Relaxed structures from a DFT study of Au on Si's site next to Te on Si's site in Si (Fd-3m)

They can include metastable forms and reference structures, such as a clean host or a free molecule. Learned potentials proposed many of the starting structures, and made any amorphous part.

The perfect supercell (Si512), relaxed in HSE06:
512
Lattice="21.7769 0 0 0 0 21.777 0 -21.777 0" pbc="T T T"
Si 0.681 -21.096 0.681
Si 6.125 -21.096 0.681
Si 11.569 -21.096 0.681
Si 17.013 -21.096 0.681
Si 3.403 -18.374 0.681
Si 8.847 -18.374 0.681
Si 14.291 -18.374 0.681
Si 19.735 -18.374 0.681
Si 0.681 -15.652 0.681
Si 6.125 -15.652 0.681
Si 11.569 -15.652 0.681
Si 17.013 -15.652 0.681
Si 3.403 -12.93 0.681
Si 8.847 -12.93 0.681
Si 14.291 -12.93 0.681
Si 19.735 -12.93 0.681
Si 0.681 -10.208 0.681
Si 6.125 -10.208 0.681
Si 11.569 -10.208 0.681
Si 17.013 -10.208 0.681
Si 3.403 -7.486 0.681
Si 8.847 -7.486 0.681
Si 14.291 -7.486 0.681
Si 19.735 -7.486 0.681
Si 0.681 -4.764 0.681
Si 6.125 -4.764 0.681
Si 11.569 -4.764 0.681
Si 17.013 -4.764 0.681
Si 3.403 -2.042 0.681
Si 8.847 -2.042 0.681
Si 14.291 -2.042 0.681
Si 19.735 -2.042 0.681
Si 4.764 -19.735 2.042
Si 10.208 -19.735 2.042
Si 15.652 -19.735 2.042
Si 21.096 -19.735 2.042
Si 2.042 -17.013 2.042
Si 7.486 -17.013 2.042
Si 12.93 -17.013 2.042
Si 18.374 -17.013 2.042
Si 4.764 -14.291 2.042
Si 10.208 -14.291 2.042
Si 15.652 -14.291 2.042
Si 21.096 -14.291 2.042
Si 2.042 -11.569 2.042
Si 7.486 -11.569 2.042
Si 12.93 -11.569 2.042
Si 18.374 -11.569 2.042
Si 4.764 -8.847 2.042
Si 10.208 -8.847 2.042
Si 15.652 -8.847 2.042
Si 21.096 -8.847 2.042
Si 2.042 -6.125 2.042
Si 7.486 -6.125 2.042
Si 12.93 -6.125 2.042
Si 18.374 -6.125 2.042
Si 4.764 -3.403 2.042
Si 10.208 -3.403 2.042
Si 15.652 -3.403 2.042
Si 21.096 -3.403 2.042
Si 2.042 -0.681 2.042
Si 7.486 -0.681 2.042
Si 12.93 -0.681 2.042
Si 18.374 -0.681 2.042
Si 3.403 -21.096 3.403
Si 8.847 -21.096 3.403
Si 14.291 -21.096 3.403
Si 19.735 -21.096 3.403
Si 0.681 -18.374 3.403
Si 6.125 -18.374 3.403
Si 11.569 -18.374 3.403
Si 17.013 -18.374 3.403
Si 3.403 -15.652 3.403
Si 8.847 -15.652 3.403
Si 14.291 -15.652 3.403
Si 19.735 -15.652 3.403
Si 0.681 -12.93 3.403
Si 6.125 -12.93 3.403
Si 11.569 -12.93 3.403
Si 17.013 -12.93 3.403
Si 3.403 -10.208 3.403
Si 8.847 -10.208 3.403
Si 14.291 -10.208 3.403
Si 19.735 -10.208 3.403
Si 0.681 -7.486 3.403
Si 6.125 -7.486 3.403
Si 11.569 -7.486 3.403
Si 17.013 -7.486 3.403
Si 3.403 -4.764 3.403
Si 8.847 -4.764 3.403
Si 14.291 -4.764 3.403
Si 19.735 -4.764 3.403
Si 0.681 -2.042 3.403
Si 6.125 -2.042 3.403
Si 11.569 -2.042 3.403
Si 17.013 -2.042 3.403
Si 2.042 -19.735 4.764
Si 7.486 -19.735 4.764
Si 12.93 -19.735 4.764
Si 18.374 -19.735 4.764
Si 4.764 -17.013 4.764
Si 10.208 -17.013 4.764
Si 15.652 -17.013 4.764
Si 21.096 -17.013 4.764
Si 2.042 -14.291 4.764
Si 7.486 -14.291 4.764
Si 12.93 -14.291 4.764
Si 18.374 -14.291 4.764
Si 4.764 -11.569 4.764
Si 10.208 -11.569 4.764
Si 15.652 -11.569 4.764
Si 21.096 -11.569 4.764
Si 2.042 -8.847 4.764
Si 7.486 -8.847 4.764
Si 12.93 -8.847 4.764
Si 18.374 -8.847 4.764
Si 4.764 -6.125 4.764
Si 10.208 -6.125 4.764
Si 15.652 -6.125 4.764
Si 21.096 -6.125 4.764
Si 2.042 -3.403 4.764
Si 7.486 -3.403 4.764
Si 12.93 -3.403 4.764
Si 18.374 -3.403 4.764
Si 4.764 -0.681 4.764
Si 10.208 -0.681 4.764
Si 15.652 -0.681 4.764
Si 21.096 -0.681 4.764
Si 0.681 -21.096 6.125
Si 6.125 -21.096 6.125
Si 11.569 -21.096 6.125
Si 17.013 -21.096 6.125
Si 3.403 -18.374 6.125
Si 8.847 -18.374 6.125
Si 14.291 -18.374 6.125
Si 19.735 -18.374 6.125
Si 0.681 -15.652 6.125
Si 6.125 -15.652 6.125
Si 11.569 -15.652 6.125
Si 17.013 -15.652 6.125
Si 3.403 -12.93 6.125
Si 8.847 -12.93 6.125
Si 14.291 -12.93 6.125
Si 19.735 -12.93 6.125
Si 0.681 -10.208 6.125
Si 6.125 -10.208 6.125
Si 11.569 -10.208 6.125
Si 17.013 -10.208 6.125
Si 3.403 -7.486 6.125
Si 8.847 -7.486 6.125
Si 14.291 -7.486 6.125
Si 19.735 -7.486 6.125
Si 0.681 -4.764 6.125
Si 6.125 -4.764 6.125
Si 11.569 -4.764 6.125
Si 17.013 -4.764 6.125
Si 3.403 -2.042 6.125
Si 8.847 -2.042 6.125
Si 14.291 -2.042 6.125
Si 19.735 -2.042 6.125
Si 4.764 -19.735 7.486
Si 10.208 -19.735 7.486
Si 15.652 -19.735 7.486
Si 21.096 -19.735 7.486
Si 2.042 -17.013 7.486
Si 7.486 -17.013 7.486
Si 12.93 -17.013 7.486
Si 18.374 -17.013 7.486
Si 4.764 -14.291 7.486
Si 10.208 -14.291 7.486
Si 15.652 -14.291 7.486
Si 21.096 -14.291 7.486
Si 2.042 -11.569 7.486
Si 7.486 -11.569 7.486
Si 12.93 -11.569 7.486
Si 18.374 -11.569 7.486
Si 4.764 -8.847 7.486
Si 10.208 -8.847 7.486
Si 15.652 -8.847 7.486
Si 21.096 -8.847 7.486
Si 2.042 -6.125 7.486
Si 7.486 -6.125 7.486
Si 12.93 -6.125 7.486
Si 18.374 -6.125 7.486
Si 4.764 -3.403 7.486
Si 10.208 -3.403 7.486
Si 15.652 -3.403 7.486
Si 21.096 -3.403 7.486
Si 2.042 -0.681 7.486
Si 7.486 -0.681 7.486
Si 12.93 -0.681 7.486
Si 18.374 -0.681 7.486
Si 3.403 -21.096 8.847
Si 8.847 -21.096 8.847
Si 14.291 -21.096 8.847
Si 19.735 -21.096 8.847
Si 0.681 -18.374 8.847
Si 6.125 -18.374 8.847
Si 11.569 -18.374 8.847
Si 17.013 -18.374 8.847
Si 3.403 -15.652 8.847
Si 8.847 -15.652 8.847
Si 14.291 -15.652 8.847
Si 19.735 -15.652 8.847
Si 0.681 -12.93 8.847
Si 6.125 -12.93 8.847
Si 11.569 -12.93 8.847
Si 17.013 -12.93 8.847
Si 3.403 -10.208 8.847
Si 8.847 -10.208 8.847
Si 14.291 -10.208 8.847
Si 19.735 -10.208 8.847
Si 0.681 -7.486 8.847
Si 6.125 -7.486 8.847
Si 11.569 -7.486 8.847
Si 17.013 -7.486 8.847
Si 3.403 -4.764 8.847
Si 8.847 -4.764 8.847
Si 14.291 -4.764 8.847
Si 19.735 -4.764 8.847
Si 0.681 -2.042 8.847
Si 6.125 -2.042 8.847
Si 11.569 -2.042 8.847
Si 17.013 -2.042 8.847
Si 2.042 -19.735 10.208
Si 7.486 -19.735 10.208
Si 12.93 -19.735 10.208
Si 18.374 -19.735 10.208
Si 4.764 -17.013 10.208
Si 10.208 -17.013 10.208
Si 15.652 -17.013 10.208
Si 21.096 -17.013 10.208
Si 2.042 -14.291 10.208
Si 7.486 -14.291 10.208
Si 12.93 -14.291 10.208
Si 18.374 -14.291 10.208
Si 4.764 -11.569 10.208
Si 10.208 -11.569 10.208
Si 15.652 -11.569 10.208
Si 21.096 -11.569 10.208
Si 2.042 -8.847 10.208
Si 7.486 -8.847 10.208
Si 12.93 -8.847 10.208
Si 18.374 -8.847 10.208
Si 4.764 -6.125 10.208
Si 10.208 -6.125 10.208
Si 15.652 -6.125 10.208
Si 21.096 -6.125 10.208
Si 2.042 -3.403 10.208
Si 7.486 -3.403 10.208
Si 12.93 -3.403 10.208
Si 18.374 -3.403 10.208
Si 4.764 -0.681 10.208
Si 10.208 -0.681 10.208
Si 15.652 -0.681 10.208
Si 21.096 -0.681 10.208
Si 0.681 -21.096 11.569
Si 6.125 -21.096 11.569
Si 11.569 -21.096 11.569
Si 17.013 -21.096 11.569
Si 3.403 -18.374 11.569
Si 8.847 -18.374 11.569
Si 14.291 -18.374 11.569
Si 19.735 -18.374 11.569
Si 0.681 -15.652 11.569
Si 6.125 -15.652 11.569
Si 11.569 -15.652 11.569
Si 17.013 -15.652 11.569
Si 3.403 -12.93 11.569
Si 8.847 -12.93 11.569
Si 14.291 -12.93 11.569
Si 19.735 -12.93 11.569
Si 0.681 -10.208 11.569
Si 6.125 -10.208 11.569
Si 11.569 -10.208 11.569
Si 17.013 -10.208 11.569
Si 3.403 -7.486 11.569
Si 8.847 -7.486 11.569
Si 14.291 -7.486 11.569
Si 19.735 -7.486 11.569
Si 0.681 -4.764 11.569
Si 6.125 -4.764 11.569
Si 11.569 -4.764 11.569
Si 17.013 -4.764 11.569
Si 3.403 -2.042 11.569
Si 8.847 -2.042 11.569
Si 14.291 -2.042 11.569
Si 19.735 -2.042 11.569
Si 4.764 -19.735 12.93
Si 10.208 -19.735 12.93
Si 15.652 -19.735 12.93
Si 21.096 -19.735 12.93
Si 2.042 -17.013 12.93
Si 7.486 -17.013 12.93
Si 12.93 -17.013 12.93
Si 18.374 -17.013 12.93
Si 4.764 -14.291 12.93
Si 10.208 -14.291 12.93
Si 15.652 -14.291 12.93
Si 21.096 -14.291 12.93
Si 2.042 -11.569 12.93
Si 7.486 -11.569 12.93
Si 12.93 -11.569 12.93
Si 18.374 -11.569 12.93
Si 4.764 -8.847 12.93
Si 10.208 -8.847 12.93
Si 15.652 -8.847 12.93
Si 21.096 -8.847 12.93
Si 2.042 -6.125 12.93
Si 7.486 -6.125 12.93
Si 12.93 -6.125 12.93
Si 18.374 -6.125 12.93
Si 4.764 -3.403 12.93
Si 10.208 -3.403 12.93
Si 15.652 -3.403 12.93
Si 21.096 -3.403 12.93
Si 2.042 -0.681 12.93
Si 7.486 -0.681 12.93
Si 12.93 -0.681 12.93
Si 18.374 -0.681 12.93
Si 3.403 -21.096 14.291
Si 8.847 -21.096 14.291
Si 14.291 -21.096 14.291
Si 19.735 -21.096 14.291
Si 0.681 -18.374 14.291
Si 6.125 -18.374 14.291
Si 11.569 -18.374 14.291
Si 17.013 -18.374 14.291
Si 3.403 -15.652 14.291
Si 8.847 -15.652 14.291
Si 14.291 -15.652 14.291
Si 19.735 -15.652 14.291
Si 0.681 -12.93 14.291
Si 6.125 -12.93 14.291
Si 11.569 -12.93 14.291
Si 17.013 -12.93 14.291
Si 3.403 -10.208 14.291
Si 8.847 -10.208 14.291
Si 14.291 -10.208 14.291
Si 19.735 -10.208 14.291
Si 0.681 -7.486 14.291
Si 6.125 -7.486 14.291
Si 11.569 -7.486 14.291
Si 17.013 -7.486 14.291
Si 3.403 -4.764 14.291
Si 8.847 -4.764 14.291
Si 14.291 -4.764 14.291
Si 19.735 -4.764 14.291
Si 0.681 -2.042 14.291
Si 6.125 -2.042 14.291
Si 11.569 -2.042 14.291
Si 17.013 -2.042 14.291
Si 2.042 -19.735 15.652
Si 7.486 -19.735 15.652
Si 12.93 -19.735 15.652
Si 18.374 -19.735 15.652
Si 4.764 -17.013 15.652
Si 10.208 -17.013 15.652
Si 15.652 -17.013 15.652
Si 21.096 -17.013 15.652
Si 2.042 -14.291 15.652
Si 7.486 -14.291 15.652
Si 12.93 -14.291 15.652
Si 18.374 -14.291 15.652
Si 4.764 -11.569 15.652
Si 10.208 -11.569 15.652
Si 15.652 -11.569 15.652
Si 21.096 -11.569 15.652
Si 2.042 -8.847 15.652
Si 7.486 -8.847 15.652
Si 12.93 -8.847 15.652
Si 18.374 -8.847 15.652
Si 4.764 -6.125 15.652
Si 10.208 -6.125 15.652
Si 15.652 -6.125 15.652
Si 21.096 -6.125 15.652
Si 2.042 -3.403 15.652
Si 7.486 -3.403 15.652
Si 12.93 -3.403 15.652
Si 18.374 -3.403 15.652
Si 4.764 -0.681 15.652
Si 10.208 -0.681 15.652
Si 15.652 -0.681 15.652
Si 21.096 -0.681 15.652
Si 0.681 -21.096 17.013
Si 6.125 -21.096 17.013
Si 11.569 -21.096 17.013
Si 17.013 -21.096 17.013
Si 3.403 -18.374 17.013
Si 8.847 -18.374 17.013
Si 14.291 -18.374 17.013
Si 19.735 -18.374 17.013
Si 0.681 -15.652 17.013
Si 6.125 -15.652 17.013
Si 11.569 -15.652 17.013
Si 17.013 -15.652 17.013
Si 3.403 -12.93 17.013
Si 8.847 -12.93 17.013
Si 14.291 -12.93 17.013
Si 19.735 -12.93 17.013
Si 0.681 -10.208 17.013
Si 6.125 -10.208 17.013
Si 11.569 -10.208 17.013
Si 17.013 -10.208 17.013
Si 3.403 -7.486 17.013
Si 8.847 -7.486 17.013
Si 14.291 -7.486 17.013
Si 19.735 -7.486 17.013
Si 0.681 -4.764 17.013
Si 6.125 -4.764 17.013
Si 11.569 -4.764 17.013
Si 17.013 -4.764 17.013
Si 3.403 -2.042 17.013
Si 8.847 -2.042 17.013
Si 14.291 -2.042 17.013
Si 19.735 -2.042 17.013
Si 4.764 -19.735 18.374
Si 10.208 -19.735 18.374
Si 15.652 -19.735 18.374
Si 21.096 -19.735 18.374
Si 2.042 -17.013 18.374
Si 7.486 -17.013 18.374
Si 12.93 -17.013 18.374
Si 18.374 -17.013 18.374
Si 4.764 -14.291 18.374
Si 10.208 -14.291 18.374
Si 15.652 -14.291 18.374
Si 21.096 -14.291 18.374
Si 2.042 -11.569 18.374
Si 7.486 -11.569 18.374
Si 12.93 -11.569 18.374
Si 18.374 -11.569 18.374
Si 4.764 -8.847 18.374
Si 10.208 -8.847 18.374
Si 15.652 -8.847 18.374
Si 21.096 -8.847 18.374
Si 2.042 -6.125 18.374
Si 7.486 -6.125 18.374
Si 12.93 -6.125 18.374
Si 18.374 -6.125 18.374
Si 4.764 -3.403 18.374
Si 10.208 -3.403 18.374
Si 15.652 -3.403 18.374
Si 21.096 -3.403 18.374
Si 2.042 -0.681 18.374
Si 7.486 -0.681 18.374
Si 12.93 -0.681 18.374
Si 18.374 -0.681 18.374
Si 3.403 -21.096 19.735
Si 8.847 -21.096 19.735
Si 14.291 -21.096 19.735
Si 19.735 -21.096 19.735
Si 0.681 -18.374 19.735
Si 6.125 -18.374 19.735
Si 11.569 -18.374 19.735
Si 17.013 -18.374 19.735
Si 3.403 -15.652 19.735
Si 8.847 -15.652 19.735
Si 14.291 -15.652 19.735
Si 19.735 -15.652 19.735
Si 0.681 -12.93 19.735
Si 6.125 -12.93 19.735
Si 11.569 -12.93 19.735
Si 17.013 -12.93 19.735
Si 3.403 -10.208 19.735
Si 8.847 -10.208 19.735
Si 14.291 -10.208 19.735
Si 19.735 -10.208 19.735
Si 0.681 -7.486 19.735
Si 6.125 -7.486 19.735
Si 11.569 -7.486 19.735
Si 17.013 -7.486 19.735
Si 3.403 -4.764 19.735
Si 8.847 -4.764 19.735
Si 14.291 -4.764 19.735
Si 19.735 -4.764 19.735
Si 0.681 -2.042 19.735
Si 6.125 -2.042 19.735
Si 11.569 -2.042 19.735
Si 17.013 -2.042 19.735
Si 2.042 -19.735 21.096
Si 7.486 -19.735 21.096
Si 12.93 -19.735 21.096
Si 18.374 -19.735 21.096
Si 4.764 -17.013 21.096
Si 10.208 -17.013 21.096
Si 15.652 -17.013 21.096
Si 21.096 -17.013 21.096
Si 2.042 -14.291 21.096
Si 7.486 -14.291 21.096
Si 12.93 -14.291 21.096
Si 18.374 -14.291 21.096
Si 4.764 -11.569 21.096
Si 10.208 -11.569 21.096
Si 15.652 -11.569 21.096
Si 21.096 -11.569 21.096
Si 2.042 -8.847 21.096
Si 7.486 -8.847 21.096
Si 12.93 -8.847 21.096
Si 18.374 -8.847 21.096
Si 4.764 -6.125 21.096
Si 10.208 -6.125 21.096
Si 15.652 -6.125 21.096
Si 21.096 -6.125 21.096
Si 2.042 -3.403 21.096
Si 7.486 -3.403 21.096
Si 12.93 -3.403 21.096
Si 18.374 -3.403 21.096
Si 4.764 -0.681 21.096
Si 10.208 -0.681 21.096
Si 15.652 -0.681 21.096
Si 21.096 -0.681 21.096

A periodic cell (AuSi214Te, charge -1), relaxed in HSE06:
216
Lattice="16.3327 0 0 0 0 16.3327 0 -16.3327 0" pbc="T T T"
Si 0.681 -15.651 0.685
Si 6.125 -15.651 0.681
Si 11.569 -15.653 0.682
Si 3.403 -12.93 0.681
Si 8.848 -12.93 0.681
Si 14.288 -12.918 0.672
Si 0.68 -10.217 0.671
Si 6.125 -10.207 0.681
Si 11.568 -10.205 0.683
Si 3.402 -7.486 0.682
Si 8.849 -7.486 0.683
Si 14.288 -7.485 0.685
Si 0.679 -4.765 0.689
Si 6.136 -4.766 0.672
Si 11.569 -4.766 0.685
Si 3.404 -2.041 0.685
Si 8.837 -2.042 0.671
Si 14.29 -2.043 0.689
Si 4.763 -14.292 2.041
Si 10.209 -14.29 2.042
Si 15.647 -14.271 2.022
Si 2.044 -11.567 2.039
Si 7.487 -11.568 2.042
Si 12.929 -11.565 2.043
Si 15.655 -8.865 2.023
Si 4.764 -8.846 2.042
Si 10.212 -8.842 2.046
Si 2.044 -6.129 2.045
Si 7.489 -6.126 2.043
Si 4.784 -3.408 2.022
Si 10.189 -3.4 2.023
Si 7.488 -0.678 2.039
Si 12.925 -0.678 2.045
Si 12.941 -6.114 2.054
Si 15.649 -3.406 2.053
Si 2.03 -0.692 2.051
Si 3.399 -15.656 3.399
Si 8.848 -15.653 3.402
Si 14.297 -15.624 3.376
Si 0.676 -12.923 3.395
Si 6.124 -12.931 3.401
Si 11.569 -12.927 3.402
Si 3.402 -10.206 3.402
Si 8.849 -10.205 3.402
Si 14.288 -10.203 3.403
Si 0.67 -7.51 3.378
Si 6.128 -7.486 3.402
Si 11.574 -7.481 3.408
Si 3.43 -4.758 3.376
Si 8.852 -4.766 3.403
Si 14.296 -4.759 3.43
Si 11.545 -2.052 3.378
Si 0.674 -2.048 3.422
Si 6.132 -2.046 3.395
Si 15.689 -6.142 4.746
Si 2.048 -3.451 4.737
Si 12.913 -3.366 4.746
Si 15.604 -0.674 4.737
Si 2.042 -14.283 4.756
Si 7.488 -14.288 4.759
Si 12.926 -14.292 4.759
Si 4.766 -11.567 4.759
Si 10.21 -11.565 4.762
Si 15.652 -11.564 4.763
Si 2.044 -8.843 4.759
Si 7.489 -8.845 4.762
Si 12.941 -8.834 4.774
Si 4.763 -6.129 4.759
Si 10.221 -6.114 4.774
Si 7.491 -3.403 4.763
Si 4.772 -0.68 4.756
Si 10.212 -0.678 4.759
Si 6.131 -15.652 6.122
Si 0.646 -15.641 6.088
Si 11.543 -15.624 6.13
Si 3.402 -12.923 6.122
Si 8.838 -12.918 6.122
Si 14.286 -12.927 6.119
Si 0.679 -10.199 6.123
Si 6.136 -10.216 6.122
Si 11.569 -10.203 6.122
Si 3.43 -7.512 6.13
Si 8.852 -7.485 6.122
Si 14.296 -7.459 6.129
Si 0.728 -4.814 6.074
Si 6.128 -4.769 6.119
Si 11.596 -4.759 6.129
Si 3.414 -2.076 6.088
Si 8.856 -2.043 6.123
Si 14.241 -1.994 6.074
Au 15.438 -3.616 7.272
Si 2.048 -6.152 7.437
Si 12.903 -0.674 7.437
Si 2.169 -0.553 7.393
Si 4.79 -14.264 7.477
Si 10.188 -14.271 7.48
Si 15.652 -14.281 7.486
Si 2.042 -11.56 7.482
Si 7.486 -11.568 7.483
Si 12.93 -11.564 7.485
Si 4.784 -8.867 7.48
Si 10.189 -8.865 7.488
Si 15.649 -8.835 7.482
Si 7.491 -6.125 7.485
Si 12.913 -6.142 7.522
Si 4.773 -3.402 7.486
Si 10.22 -3.406 7.482
Si 7.495 -0.68 7.482
Si 8.852 -15.651 8.847
Si 14.255 -15.641 8.812
Si 0.678 -12.917 8.844
Si 6.137 -12.918 8.85
Si 11.562 -12.923 8.842
Si 3.404 -10.203 8.847
Si 8.837 -10.217 8.846
Si 14.29 -10.199 8.845
Si 0.674 -7.466 8.84
Si 6.132 -7.493 8.842
Si 11.545 -7.51 8.836
Si 3.414 -4.8 8.813
Si 8.856 -4.765 8.845
Te 0.668 -2.054 8.834
Si 6.138 -2.044 8.844
Si 11.589 -2.048 8.84
Si 3.451 -15.604 8.863
Si 14.241 -4.814 8.895
Si 2.041 -14.272 10.207
Si 7.49 -14.291 10.207
Si 12.922 -14.283 10.208
Si 4.764 -11.565 10.207
Si 10.206 -11.567 10.21
Si 15.648 -11.56 10.208
Si 2.03 -8.838 10.196
Si 7.488 -8.849 10.21
Si 12.925 -8.843 10.21
Si 15.604 -6.152 10.215
Si 4.772 -6.133 10.208
Si 10.212 -6.129 10.21
Si 12.903 -3.451 10.215
Si 7.495 -3.406 10.208
Si 4.782 -0.681 10.207
Si 10.217 -0.692 10.196
Si 2.169 -3.495 10.335
Si 15.559 -0.553 10.335
Si 11.565 -15.656 11.565
Si 0.697 -15.604 11.617
Si 6.131 -15.648 11.573
Si 3.407 -12.924 11.573
Si 8.848 -12.93 11.569
Si 14.288 -12.923 11.568
Si 0.681 -10.203 11.57
Si 6.125 -10.207 11.569
Si 11.569 -10.206 11.568
Si 3.399 -7.489 11.565
Si 8.848 -7.486 11.568
Si 14.297 -7.512 11.597
Si 0.646 -4.8 11.58
Si 6.131 -4.766 11.568
Si 11.543 -4.758 11.597
Si 14.255 -2.076 11.58
Si 3.451 -2.025 11.617
Si 8.852 -2.041 11.57
Si 4.765 -14.29 12.931
Si 10.208 -14.292 12.929
Si 2.04 -11.565 12.93
Si 7.487 -11.568 12.93
Si 12.926 -11.567 12.932
Si 15.647 -8.867 12.95
Si 4.763 -8.847 12.929
Si 10.209 -8.846 12.931
Si 2.042 -6.133 12.938
Si 7.488 -6.129 12.932
Si 12.926 -6.129 12.929
Si 10.188 -3.408 12.95
Si 15.652 -3.402 12.939
Si 2.041 -0.681 12.948
Si 7.49 -0.682 12.93
Si 12.922 -0.68 12.938
Si 15.644 -14.264 12.957
Si 4.79 -3.411 12.957
Si 8.848 -15.651 14.291
Si 14.288 -15.652 14.298
Si 3.407 -15.648 14.297
Si 0.683 -12.918 14.303
Si 6.126 -12.929 14.292
Si 11.567 -12.931 14.29
Si 3.403 -10.207 14.291
Si 8.848 -10.207 14.291
Si 14.288 -10.216 14.303
Si 0.676 -7.493 14.298
Si 6.124 -7.487 14.29
Si 11.569 -7.486 14.294
Si 3.402 -4.766 14.298
Si 8.838 -4.766 14.303
Si 14.286 -4.769 14.294
Si 0.678 -2.044 14.304
Si 6.137 -2.039 14.303
Si 11.562 -2.046 14.298
Si 2.04 -14.291 15.656
Si 7.487 -14.291 15.653
Si 12.926 -14.288 15.654
Si 4.764 -11.568 15.653
Si 10.208 -11.568 15.653
Si 15.649 -11.568 15.653
Si 2.044 -8.849 15.654
Si 7.487 -8.846 15.653
Si 12.929 -8.845 15.656
Si 4.766 -6.129 15.654
Si 10.21 -6.126 15.656
Si 15.652 -6.125 15.657
Si 2.042 -3.406 15.661
Si 7.486 -3.405 15.653
Si 12.93 -3.403 15.657
Si 4.764 -0.682 15.656
Si 10.206 -0.678 15.654
Si 15.648 -0.68 15.661
